Relaxed structures: Cmc21 Ca3Ti2O7(110) on P4/ncc Sr3SiO5(110)

2 cells of Ca3Ti2O7(110) on 1 of Sr3SiO5(110), with [1-10] along [1-10]; the film is strained by −0.8% and −3.1% in the plane and +1.9% along its normal. The learned potential PET-MAD placed the film on the substrate, for up to three pairs of terminations. DFT then relaxed up to 6 Å on each side of the interface, with the rest of the substrate held and the rest of the film rigid, and the same atoms of each slab alone.

The interface (48 Ca, 192 O, 16 Si, 48 Sr and 32 Ti atoms), relaxed in r2SCAN+rVV10:
336
Lattice="9.7616 0 0 0 10.7872 0 0 0 56" pbc="T T F"
Sr 5.077 8.151 6.998
O 7.12 8.698 7.389
O 7.098 2.834 7.53
Sr 7.771 0.193 7.679
Sr 7.636 5.139 7.835
Sr 4.956 2.614 8.168
O 5.276 6.203 8.404
O 4.321 9.67 8.598
O 0.051 0.911 8.704
O 0.006 4.439 8.738
O 6.069 0.807 9.379
O 3.73 4.256 9.574
Si 4.945 5.325 9.768
Si 4.733 10.724 9.787
Sr 1.747 2.79 9.926
Sr 6.831 8.172 9.914
Sr 8.052 2.581 9.974
Si 9.751 5.402 10.045
O 8.455 6.396 9.974
Si 0.106 0.001 10.05
O 3.62 1.11 10.066
O 6.244 4.34 10.051
Sr 2.94 8.051 10.069
O 1.29 9.719 10.233
O 8.436 10.006 10.24
O 1.313 6.277 10.358
O 4.702 6.388 10.983
O 5.005 9.794 11.109
O 0.271 1.13 11.237
O 9.517 4.33 11.274
Sr 4.853 2.706 11.725
Sr 9.745 8.091 11.704
Sr 2.423 0.048 12.325
O 7.274 2.366 12.329
O 2.456 3 12.348
Sr 7.34 5.355 12.302
Sr 2.447 5.46 12.433
O 7.282 7.873 12.38
O 2.506 8.277 12.434
Sr 7.285 10.704 12.415
Sr 0 2.697 12.998
Sr 4.881 8.09 12.998
O 4.632 0.995 13.535
O 5.129 4.399 13.535
O 0.248 6.388 13.535
O 9.513 9.792 13.535
O 1.274 0.995 14.56
O 8.488 4.399 14.56
O 3.607 6.388 14.56
O 6.154 9.792 14.56
Si 0 0 14.808
Si 4.881 0 14.808
Sr 3.071 2.697 14.808
Sr 6.69 2.697 14.808
Si 0 5.394 14.808
Si 4.881 5.394 14.808
Sr 1.81 8.09 14.808
Sr 7.952 8.09 14.808
O 8.488 0.995 15.057
O 1.274 4.399 15.057
O 6.154 6.388 15.057
O 3.607 9.792 15.057
O 5.129 0.995 16.082
O 4.632 4.399 16.082
O 9.513 6.388 16.082
O 0.248 9.792 16.082
Sr 0 2.697 16.618
Sr 4.881 8.09 16.618
Sr 7.321 0.075 17.249
O 2.44 2.415 17.249
O 7.321 2.979 17.249
Sr 2.44 5.318 17.249
Sr 7.321 5.469 17.249
O 2.44 7.809 17.249
O 7.321 8.372 17.249
Sr 2.44 10.712 17.249
Sr 4.881 2.697 17.879
Sr 0 8.09 17.879
O 9.513 0.995 18.416
O 0.248 4.399 18.416
O 5.129 6.388 18.416
O 4.632 9.792 18.416
O 6.154 0.995 19.44
O 3.607 4.399 19.44
O 8.488 6.388 19.44
O 1.274 9.792 19.44
Si 0 0 19.689
Si 4.881 0 19.689
Sr 1.81 2.697 19.689
Sr 7.952 2.697 19.689
Si 0 5.394 19.689
Si 4.881 5.394 19.689
Sr 3.071 8.09 19.689
Sr 6.69 8.09 19.689
O 3.607 0.995 19.937
O 6.154 4.399 19.937
O 1.274 6.388 19.937
O 8.488 9.792 19.937
O 0.248 0.995 20.962
O 9.513 4.399 20.962
O 4.632 6.388 20.962
O 5.129 9.792 20.962
Sr 4.926 2.667 21.411
Sr 9.698 8.085 21.498
Sr 2.49 0.044 22.049
Sr 2.455 5.358 22.018
O 2.363 8.359 21.961
O 7.319 2.5 22.095
O 7.371 7.821 22.145
O 2.382 2.817 22.191
Sr 7.225 5.278 22.188
Sr 7.34 10.781 22.165
Sr 9.657 2.688 22.841
Sr 4.88 8.07 22.796
O 4.955 4.321 23.092
O 4.893 1.081 23.19
O 9.581 9.803 23.436
O 0.109 6.401 23.873
O 3.408 6.317 24.074
Si 4.721 5.37 24.334
Sr 1.793 8.196 24.266
O 6.289 9.838 24.343
O 3.635 9.853 24.289
O 8.374 4.295 24.405
O 6.019 6.33 24.382
Si 4.957 10.781 24.394
Sr 3.077 2.599 24.499
Sr 7.811 7.871 24.6
O 8.44 1.186 24.663
Sr 6.522 2.806 24.668
Si 9.541 10.768 24.757
Si 9.646 5.158 24.929
O 1.221 0.742 25.008
O 1.151 4.09 24.985
O 4.39 4.376 25.563
O 4.999 0.903 25.753
O 9.07 9.827 26.022
O 9.45 5.691 26.478
O 1.993 7.971 26.547
Sr 2.602 5.695 26.589
Ca 6.959 10.668 26.621
Sr 0.093 2.396 26.69
Sr 2.964 10.272 26.738
O 7.579 1.938 27.57
O 7.375 7.604 27.619
Sr 0.075 8.262 27.682
O 5.288 9.478 27.698
O 5.897 4.096 27.752
Ca 7.696 5.363 27.968
O 1.671 1.261 28.14
Ti 6.077 2.511 28.516
O 2.327 4.045 28.498
O 4.105 7.071 28.526
Ti 5.845 7.97 28.52
O 4.316 1.89 28.667
O 2.314 9.409 28.896
Ti 2.523 2.39 29.282
Ca 4.487 4.918 29.419
Ti 2.705 7.809 29.634
Ca 4.539 10.499 29.605
O 6.523 0.88 29.907
O 6.405 6.244 29.859
O 0.894 7.285 29.903
O 8.625 4.77 30.066
O 6.255 8.821 30.128
O 6.322 3.411 30.197
O 8.722 9.97 30.226
Ca 1.046 10.763 30.157
Ca 1.096 4.921 30.251
O 0.885 2.412 30.413
Ca 8.423 2.417 30.617
Ca 8.429 7.747 30.66
O 3.075 0.853 30.883
O 3.141 6.206 30.862
O 3.365 3.51 31
O 3.426 8.747 31.083
Ti 7.13 10.411 31.107
Ti 7.049 5.001 31.153
Ca 5.141 2.136 31.752
Ca 5.215 7.479 31.814
O 5.284 10.468 32.027
O 5.343 5.047 32.094
O 7.733 0.975 32.309
Ti 3.384 4.944 32.285
O 7.7 6.38 32.308
Ti 3.346 10.394 32.327
O 1.464 10.074 32.379
Ca 1.821 2.407 32.538
O 1.481 4.827 32.5
O 7.721 3.699 32.574
Ca 1.859 7.716 32.645
O 7.664 9.072 32.601
Ca 9.329 5.056 33.541
O 3.511 6.43 33.544
Ca 9.347 10.44 33.504
O 3.43 1.026 33.554
O 9.681 2.111 33.728
O 9.681 7.505 33.728
O 3.607 3.743 33.837
O 3.607 9.137 33.837
Ti 7.777 2.255 33.851
Ti 7.777 7.648 33.851
O 5.853 2.285 33.977
O 5.853 7.679 33.977
Ca 5.957 4.752 34.416
Ca 5.957 10.145 34.416
Ti 4.149 2.251 34.922
Ti 4.149 7.645 34.922
O 7.792 0.678 35.107
O 7.792 6.072 35.107
O 7.871 3.374 35.442
Ca 2.601 5.094 35.437
O 7.871 8.768 35.442
Ca 2.601 10.487 35.437
O 0.412 4.81 35.638
O 0.412 10.204 35.638
O 2.467 2.084 35.793
O 2.467 7.478 35.793
O 4.769 0.682 35.988
Ca 0.272 2.396 35.995
O 4.769 6.076 35.988
Ca 0.272 7.79 35.995
O 4.845 3.382 36.317
O 4.845 8.776 36.317
Ti 8.485 4.947 36.508
Ti 8.485 10.34 36.508
Ca 6.667 2.054 37.015
Ca 6.667 7.448 37.015
O 6.78 4.984 37.451
O 6.78 10.378 37.451
O 9.043 1.034 37.599
Ti 4.856 4.956 37.579
O 9.043 6.428 37.599
Ti 4.856 10.35 37.579
O 2.96 4.783 37.705
O 2.96 10.177 37.705
O 9.139 3.722 37.934
O 9.139 9.116 37.934
Ca 3.25 2.417 37.958
Ca 3.25 7.811 37.958
O 4.907 1.04 38.783
Ca 1.024 5.105 38.774
O 4.907 6.434 38.783
Ca 1.024 10.498 38.774
O 1.322 2.111 39.028
O 1.322 7.505 39.028
O 5.009 3.743 39.137
O 5.009 9.137 39.137
Ti 9.179 2.255 39.151
Ti 9.179 7.648 39.151
O 7.255 2.285 39.276
O 7.255 7.679 39.276
Ca 7.359 4.752 39.715
Ca 7.359 10.145 39.715
Ti 5.551 2.251 40.222
Ti 5.551 7.645 40.222
O 9.194 0.678 40.407
O 9.194 6.072 40.407
O 9.274 3.374 40.742
Ca 4.003 5.094 40.736
O 9.274 8.768 40.742
Ca 4.003 10.487 40.736
O 1.814 4.81 40.937
O 1.814 10.204 40.937
O 3.87 2.084 41.092
O 3.87 7.478 41.092
O 6.171 0.682 41.287
Ca 1.675 2.396 41.295
O 6.171 6.076 41.287
Ca 1.675 7.79 41.295
O 6.247 3.382 41.617
O 6.247 8.776 41.617
Ti 0.126 4.947 41.807
Ti 0.126 10.34 41.807
Ca 8.069 2.054 42.315
Ca 8.069 7.448 42.315
O 8.182 4.984 42.75
O 8.182 10.378 42.75
O 0.684 1.034 42.898
Ti 6.258 4.956 42.878
O 0.684 6.428 42.898
Ti 6.258 10.35 42.878
O 4.362 4.783 43.005
O 4.362 10.177 43.005
O 0.779 3.722 43.234
O 0.779 9.116 43.234
Ca 4.652 2.417 43.257
Ca 4.652 7.811 43.257
O 6.3 1.022 44.106
Ca 2.444 5.088 44.131
O 6.3 6.415 44.106
Ca 2.444 10.482 44.131
O 2.758 2.04 44.316
O 2.758 7.433 44.316
Ti 0.84 2.292 44.452
O 8.669 2.307 44.537
O 6.356 3.731 44.479
Ti 0.84 7.686 44.452
O 8.669 7.701 44.537
O 6.356 9.124 44.479
Ca 8.8 4.748 44.946
Ca 8.8 10.142 44.946
Ti 7.016 2.287 45.527
Ti 7.016 7.68 45.527
O 0.821 0.679 45.678
O 0.821 6.072 45.678
O 1.027 3.418 45.935
O 1.027 8.812 45.935
Ca 5.528 5.071 46.28
Ca 5.528 10.464 46.28
O 7.698 0.649 46.513
Ca 3.172 2.449 46.486
O 3.264 4.768 46.478
O 7.698 6.043 46.513
Ca 3.172 7.842 46.486
O 3.264 10.161 46.478
O 5.362 2.051 46.572
O 5.362 7.445 46.572
O 7.72 3.384 46.863
O 7.72 8.778 46.863
Ti 1.551 5.239 47.139
Ti 1.551 10.632 47.139
Ca 9.665 2.41 47.684
Ca 9.665 7.803 47.684
O 1.948 1.341 48.013
O 1.948 6.734 48.013
O 0.066 4.631 48.196
Ti 7.98 5.252 48.161
O 0.066 10.024 48.196
Ti 7.98 10.646 48.161
Ca 6.285 2.492 48.567
O 6.285 4.745 48.612
Ca 6.285 7.885 48.567
O 6.285 10.139 48.612
O 8.144 1.395 49.062
O 8.144 6.789 49.062

The strained slab of Cmc21 Ca3Ti2O7(110) alone (48 Ca, 112 O and 32 Ti atoms), relaxed in r2SCAN+rVV10:
192
Lattice="9.7616 0 0 0 10.7872 0 0 0 34.56" pbc="T T F"
O 5.792 4.103 6.587
O 5.793 9.497 6.586
O 7.66 2.056 7.026
O 7.659 7.446 7.025
Ca 7.656 5.191 7.07
Ca 7.657 10.588 7.071
O 4.135 1.908 7.464
Ti 5.968 2.564 7.472
O 4.135 7.303 7.463
Ti 5.969 7.957 7.47
O 2.269 4.042 7.633
O 2.269 9.436 7.632
Ca 4.311 5.098 8.021
Ca 4.312 10.491 8.021
Ti 2.645 2.542 8.497
Ti 2.645 7.936 8.496
O 6.259 0.706 8.796
O 6.258 6.1 8.796
O 6.249 3.363 9.12
O 8.603 4.743 9.057
O 6.249 8.756 9.119
O 8.603 10.135 9.056
O 0.929 2.079 9.16
Ca 1.035 5.13 9.167
O 0.929 7.472 9.159
Ca 1.035 10.524 9.167
Ca 8.422 7.753 9.348
Ca 8.422 2.362 9.351
O 3.157 0.741 9.74
O 3.157 6.135 9.739
O 3.38 3.39 9.957
O 3.379 8.784 9.957
Ti 6.961 4.98 10.124
Ti 6.962 10.373 10.124
Ca 5.162 2.046 10.691
Ca 5.161 7.441 10.691
O 5.294 5.019 11.104
O 5.294 10.412 11.103
O 7.637 1.021 11.169
Ti 3.356 4.985 11.213
O 7.637 6.415 11.169
Ti 3.356 10.378 11.214
O 1.44 4.726 11.346
O 1.439 10.119 11.346
Ca 1.768 2.368 11.505
O 7.657 3.707 11.528
Ca 1.767 7.762 11.504
O 7.657 9.101 11.528
O 3.401 1.026 12.44
Ca 9.294 5.058 12.429
O 3.401 6.42 12.44
Ca 9.294 10.451 12.429
O 9.63 2.095 12.64
O 9.63 7.489 12.64
O 3.556 3.727 12.749
O 3.556 9.12 12.749
Ti 7.726 2.238 12.762
Ti 7.726 7.631 12.762
O 5.802 2.269 12.888
O 5.802 7.662 12.888
Ca 5.906 4.735 13.327
Ca 5.906 10.129 13.327
Ti 4.098 2.235 13.834
Ti 4.098 7.628 13.834
O 7.741 0.662 14.019
O 7.741 6.056 14.019
Ca 2.55 5.077 14.348
Ca 2.55 10.471 14.348
O 7.821 3.357 14.354
O 7.821 8.751 14.354
O 0.361 4.794 14.549
O 0.361 10.188 14.549
O 2.417 2.068 14.704
O 2.417 7.461 14.704
O 4.718 0.666 14.899
Ca 0.222 2.38 14.907
O 4.718 6.06 14.899
Ca 0.222 7.773 14.907
O 4.794 3.366 15.229
O 4.794 8.759 15.229
Ti 8.434 4.93 15.419
Ti 8.434 10.324 15.419
Ca 6.616 2.038 15.927
Ca 6.616 7.431 15.927
O 6.729 4.968 16.362
O 6.729 10.361 16.362
O 8.992 1.018 16.51
Ti 4.805 4.94 16.49
O 8.992 6.411 16.51
Ti 4.805 10.333 16.49
O 2.909 4.766 16.617
O 2.909 10.16 16.617
O 9.088 3.706 16.846
O 9.088 9.099 16.846
Ca 3.199 2.401 16.869
Ca 3.199 7.794 16.869
O 4.857 1.024 17.694
Ca 0.973 5.088 17.686
O 4.857 6.418 17.694
Ca 0.973 10.482 17.686
O 1.271 2.095 17.94
O 1.271 7.489 17.94
O 4.958 3.727 18.048
O 4.958 9.12 18.048
Ti 9.128 2.238 18.062
Ti 9.128 7.631 18.062
O 7.204 2.269 18.188
O 7.204 7.662 18.188
Ca 7.308 4.735 18.627
Ca 7.308 10.129 18.627
Ti 5.5 2.235 19.134
Ti 5.5 7.628 19.134
O 9.143 0.662 19.319
O 9.143 6.056 19.319
Ca 3.953 5.077 19.648
Ca 3.953 10.471 19.648
O 9.223 3.357 19.653
O 9.223 8.751 19.653
O 1.764 4.794 19.849
O 1.764 10.188 19.849
O 3.819 2.068 20.004
O 3.819 7.461 20.004
O 6.121 0.666 20.199
Ca 1.624 2.38 20.206
O 6.121 6.06 20.199
Ca 1.624 7.773 20.206
O 6.197 3.366 20.529
O 6.197 8.759 20.529
Ti 0.075 4.93 20.719
Ti 0.075 10.324 20.719
Ca 8.018 2.038 21.227
Ca 8.018 7.431 21.227
O 8.132 4.968 21.662
O 8.132 10.361 21.662
O 0.633 1.018 21.81
Ti 6.207 4.94 21.79
O 0.633 6.411 21.81
Ti 6.207 10.333 21.79
O 4.311 4.766 21.916
O 4.311 10.16 21.916
O 0.728 3.706 22.145
O 0.728 9.099 22.145
Ca 4.602 2.401 22.169
Ca 4.602 7.794 22.169
O 6.249 1.005 23.018
Ca 2.393 5.072 23.042
O 6.249 6.399 23.018
Ca 2.393 10.466 23.042
O 2.708 2.023 23.228
O 2.708 7.417 23.228
Ti 0.789 2.276 23.363
O 8.618 2.291 23.449
O 6.305 3.715 23.391
Ti 0.789 7.669 23.363
O 8.618 7.684 23.449
O 6.305 9.108 23.391
Ca 8.749 4.732 23.858
Ca 8.749 10.126 23.858
Ti 6.965 2.27 24.439
Ti 6.965 7.664 24.439
O 0.77 0.662 24.59
O 0.77 6.056 24.59
O 0.976 3.402 24.847
O 0.976 8.795 24.847
Ca 5.477 5.054 25.192
Ca 5.477 10.448 25.192
O 7.647 0.633 25.424
Ca 3.121 2.432 25.398
O 3.213 4.751 25.39
O 7.647 6.027 25.424
Ca 3.121 7.826 25.398
O 3.213 10.145 25.39
O 5.311 2.035 25.483
O 5.311 7.428 25.483
O 7.669 3.368 25.775
O 7.669 8.761 25.775
Ti 1.501 5.222 26.05
Ti 1.501 10.616 26.05
Ca 9.614 2.393 26.596
Ca 9.614 7.787 26.596
O 1.897 1.324 26.925
O 1.897 6.718 26.925
O 0.016 4.614 27.108
Ti 7.929 5.236 27.073
O 0.016 10.008 27.108
Ti 7.929 10.629 27.073
Ca 6.234 2.475 27.478
O 6.234 4.729 27.524
Ca 6.234 7.869 27.478
O 6.234 10.123 27.524
O 8.094 1.379 27.973
O 8.094 6.773 27.973

The interface (48 Ca, 192 O, 16 Si, 48 Sr and 32 Ti atoms), relaxed in r2SCAN+rVV10:
336
Lattice="9.7616 0 0 0 10.7872 0 0 0 56" pbc="T T F"
O 6.823 2.917 7.274
O 7.824 8.396 7.264
Sr 7.28 5.255 7.45
Sr 7.367 10.729 7.443
Sr 4.749 2.405 7.774
Sr 0.114 7.836 7.773
O 9.662 4.803 8.096
O 4.971 10.264 8.076
O 9.488 0.909 8.292
O 5.175 6.287 8.277
O 3.806 4.108 9.305
O 1.08 9.508 9.319
Sr 7.974 2.668 9.514
Si 4.896 5.316 9.543
Sr 6.672 8.075 9.478
Si 4.853 0.073 9.573
Si 0.02 5.46 9.566
Si 9.753 10.717 9.555
O 6.092 1.139 9.707
Sr 1.767 2.731 9.652
O 8.55 6.54 9.66
Sr 3.108 8.113 9.653
O 3.524 0.998 9.812
O 1.353 6.383 9.793
O 6.298 4.517 9.894
O 8.35 9.922 9.903
O 9.683 4.288 10.699
O 4.945 9.66 10.676
O 0.391 0.925 10.803
O 4.489 6.309 10.79
Sr 4.915 2.737 11.366
Sr 9.722 8.127 11.364
Sr 2.449 0.073 12.019
O 7.398 2.451 12.037
O 2.43 2.983 11.992
Sr 7.368 5.364 11.994
Sr 2.429 5.469 12.017
O 7.244 7.842 12.029
O 2.448 8.368 11.991
Sr 7.269 10.756 11.994
Sr 0 2.697 12.629
Sr 4.881 8.09 12.629
O 4.632 0.995 13.165
O 5.129 4.399 13.165
O 0.248 6.388 13.165
O 9.513 9.792 13.165
O 1.274 0.995 14.19
O 8.488 4.399 14.19
O 3.607 6.388 14.19
O 6.154 9.792 14.19
Si 0 0 14.438
Si 4.881 0 14.438
Sr 3.071 2.697 14.438
Sr 6.69 2.697 14.438
Si 0 5.394 14.438
Si 4.881 5.394 14.438
Sr 1.81 8.09 14.438
Sr 7.952 8.09 14.438
O 8.488 0.995 14.687
O 1.274 4.399 14.687
O 6.154 6.388 14.687
O 3.607 9.792 14.687
O 5.129 0.995 15.712
O 4.632 4.399 15.712
O 9.513 6.388 15.712
O 0.248 9.792 15.712
Sr 0 2.697 16.248
Sr 4.881 8.09 16.248
Sr 7.321 0.075 16.879
O 2.44 2.415 16.879
O 7.321 2.979 16.879
Sr 2.44 5.318 16.879
Sr 7.321 5.469 16.879
O 2.44 7.809 16.879
O 7.321 8.372 16.879
Sr 2.44 10.712 16.879
Sr 4.881 2.697 17.51
Sr 0 8.09 17.51
O 9.513 0.995 18.046
O 0.248 4.399 18.046
O 5.129 6.388 18.046
O 4.632 9.792 18.046
O 6.154 0.995 19.071
O 3.607 4.399 19.071
O 8.488 6.388 19.071
O 1.274 9.792 19.071
Si 0 0 19.319
Si 4.881 0 19.319
Sr 1.81 2.697 19.319
Sr 7.952 2.697 19.319
Si 0 5.394 19.319
Si 4.881 5.394 19.319
Sr 3.071 8.09 19.319
Sr 6.69 8.09 19.319
O 3.607 0.995 19.568
O 6.154 4.399 19.568
O 1.274 6.388 19.568
O 8.488 9.792 19.568
O 0.248 0.995 20.593
O 9.513 4.399 20.593
O 4.632 6.388 20.593
O 5.129 9.792 20.593
Sr 4.907 2.699 21.116
Sr 9.727 8.052 21.138
Sr 2.429 0.053 21.723
Sr 2.444 5.455 21.715
O 7.296 2.469 21.794
O 2.457 2.993 21.752
Sr 7.342 5.284 21.843
O 7.352 7.777 21.837
O 2.411 8.356 21.766
Sr 7.309 10.759 21.832
Sr 4.903 8.073 22.309
Sr 9.732 2.709 22.408
O 4.64 0.945 22.852
O 5.111 4.404 22.889
O 0.308 6.234 22.946
O 9.453 9.744 22.922
O 1.268 0.993 23.843
O 3.572 6.42 23.955
O 6.091 9.762 23.976
Si 9.736 0.023 24.139
Sr 3.101 2.621 24.088
O 8.518 4.378 24.077
Si 4.848 0.04 24.193
Si 4.828 5.366 24.179
Sr 1.726 8.078 24.162
O 8.525 1.112 24.306
Si 0.075 5.314 24.303
Sr 8.055 8.033 24.33
Sr 6.678 2.769 24.357
O 6.107 6.378 24.392
O 3.551 9.844 24.458
O 1.266 4.193 24.594
O 5.026 1.125 25.395
O 4.437 4.323 25.361
O 0.246 9.861 25.419
O 0.128 6.414 25.492
Sr 4.932 8.17 25.505
Sr 0.159 2.438 26.017
Sr 2.454 5.429 26.526
O 2.962 7.761 26.811
Sr 2.199 10.13 26.832
O 2.23 1.852 27.159
O 6.589 3.244 27.266
O 6.559 8.644 27.281
Ca 4.467 2.043 27.415
O 4.515 10.367 27.923
O 4.58 5.314 27.971
O 8.121 0.132 28.249
Ti 6.311 4.745 28.19
O 8.097 5.49 28.225
Ca 4.606 7.624 28.247
O 9.747 3.343 28.254
O 0.21 8.81 28.329
Ti 6.307 10.183 28.272
Ca 7.996 7.663 28.789
Ca 7.826 2.287 29.05
Ti 9.599 4.869 29.211
Ti 9.603 10.259 29.294
Ca 1.624 2.183 29.415
O 1.66 5.307 29.417
O 5.948 1.097 29.541
O 6.101 6.573 29.685
Ca 1.545 7.65 29.733
O 6.146 3.904 29.838
O 1.673 10.59 29.761
O 3.754 2.646 29.897
O 6.145 9.265 29.862
Ca 3.919 4.957 30.177
O 3.705 7.971 30.185
Ca 3.928 10.336 30.231
O 9.251 6.595 30.45
O 9.272 1.185 30.459
O 9.038 3.978 30.723
O 8.954 9.345 30.745
Ti 5.33 2.333 30.841
Ti 5.474 7.701 31.017
Ca 7.204 5.211 31.46
Ca 7.179 10.679 31.483
O 7.139 2.295 31.752
Ti 9.097 2.326 31.95
O 7.135 7.658 31.923
O 4.769 0.892 31.963
O 1.214 2.608 32.012
O 4.787 6.26 32.007
Ti 9.081 7.721 31.978
O 1.196 8.011 32.032
Ca 0.882 10.361 32.228
O 4.769 3.591 32.31
Ca 0.855 4.902 32.306
O 4.82 8.985 32.384
O 9.019 0.9 33.187
Ca 3.092 2.249 33.165
O 9.045 6.284 33.2
Ca 3.094 7.65 33.154
O 2.782 5.215 33.413
O 2.782 10.609 33.413
O 8.856 3.584 33.522
Ti 4.686 5.072 33.536
O 8.856 8.977 33.522
Ti 4.686 10.466 33.536
O 6.61 5.042 33.661
O 6.61 10.435 33.661
Ca 6.506 2.575 34.1
Ca 6.506 7.969 34.1
Ti 8.314 5.076 34.607
Ti 8.314 10.469 34.607
O 4.671 1.255 34.792
O 4.671 6.648 34.792
Ca 0.1 2.233 35.121
O 4.591 3.953 35.127
Ca 0.1 7.627 35.121
O 4.591 9.346 35.127
O 2.289 2.516 35.322
O 2.289 7.91 35.322
O 0.234 5.242 35.477
O 0.234 10.636 35.477
O 7.694 1.251 35.673
Ca 2.429 4.93 35.68
O 7.694 6.644 35.673
Ca 2.429 10.324 35.68
O 7.617 3.944 36.002
O 7.617 9.338 36.002
Ti 3.978 2.38 36.193
Ti 3.978 7.774 36.193
Ca 5.796 5.272 36.7
Ca 5.796 10.666 36.7
O 5.683 2.342 37.135
O 5.683 7.736 37.135
O 3.42 0.899 37.284
Ti 7.607 2.37 37.264
O 3.42 6.292 37.284
Ti 7.607 7.764 37.264
O 9.503 2.544 37.39
O 9.503 7.937 37.39
O 3.324 3.604 37.619
Ca 9.213 4.91 37.642
O 3.324 8.998 37.619
Ca 9.213 10.303 37.642
O 7.555 0.892 38.468
Ca 1.677 2.222 38.459
O 7.555 6.286 38.468
Ca 1.677 7.616 38.459
O 1.379 5.215 38.713
O 1.379 10.609 38.713
O 7.454 3.584 38.822
Ti 3.284 5.072 38.835
O 7.454 8.977 38.822
Ti 3.284 10.466 38.835
O 5.207 5.042 38.961
O 5.207 10.435 38.961
Ca 5.104 2.575 39.4
Ca 5.104 7.969 39.4
Ti 6.912 5.076 39.907
Ti 6.912 10.469 39.907
O 3.269 1.255 40.092
O 3.269 6.648 40.092
Ca 8.459 2.233 40.421
O 3.189 3.953 40.426
Ca 8.459 7.627 40.421
O 3.189 9.346 40.426
O 0.887 2.516 40.622
O 0.887 7.91 40.622
O 8.593 5.242 40.777
O 8.593 10.636 40.777
O 6.291 1.251 40.972
Ca 1.026 4.93 40.98
O 6.291 6.644 40.972
Ca 1.026 10.324 40.98
O 6.215 3.944 41.302
O 6.215 9.338 41.302
Ti 2.575 2.38 41.492
Ti 2.575 7.774 41.492
Ca 4.394 5.272 42
Ca 4.394 10.666 42
O 4.28 2.342 42.435
O 4.28 7.736 42.435
O 2.017 0.899 42.583
Ti 6.205 2.37 42.563
O 2.017 6.292 42.583
Ti 6.205 7.764 42.563
O 8.1 2.544 42.69
O 8.1 7.937 42.69
O 1.922 3.604 42.919
Ca 7.81 4.91 42.942
O 1.922 8.998 42.919
Ca 7.81 10.303 42.942
O 6.163 0.911 43.791
Ca 0.257 2.238 43.815
O 6.163 6.305 43.791
Ca 0.257 7.632 43.815
O 9.704 5.287 44.001
O 9.704 10.68 44.001
Ti 1.861 5.034 44.136
Ti 1.861 10.428 44.136
O 6.107 3.596 44.164
O 3.794 5.019 44.222
O 6.107 8.989 44.164
O 3.794 10.413 44.222
Ca 3.663 2.578 44.631
Ca 3.663 7.972 44.631
Ti 5.447 5.04 45.212
Ti 5.447 10.434 45.212
O 1.88 1.254 45.363
O 1.88 6.648 45.363
O 1.674 3.909 45.62
O 1.674 9.302 45.62
Ca 6.935 2.256 45.965
Ca 6.935 7.65 45.965
O 4.765 1.284 46.197
O 9.198 2.559 46.163
Ca 9.291 4.878 46.171
O 4.765 6.677 46.197
O 9.198 7.952 46.163
Ca 9.291 10.272 46.171
O 7.101 5.276 46.257
O 7.101 10.669 46.257
O 4.743 3.942 46.548
O 4.743 9.336 46.548
Ti 1.15 2.088 46.824
Ti 1.15 7.481 46.824
Ca 2.798 4.917 47.369
Ca 2.798 10.311 47.369
O 0.753 0.592 47.698
O 0.753 5.986 47.698
Ti 4.483 2.075 47.846
Ti 4.483 7.468 47.846
O 2.635 2.696 47.881
O 2.635 8.089 47.881
O 6.178 2.581 48.297
Ca 6.178 4.835 48.252
O 6.178 7.975 48.297
Ca 6.178 10.229 48.252
O 4.318 0.538 48.747
O 4.318 5.931 48.747
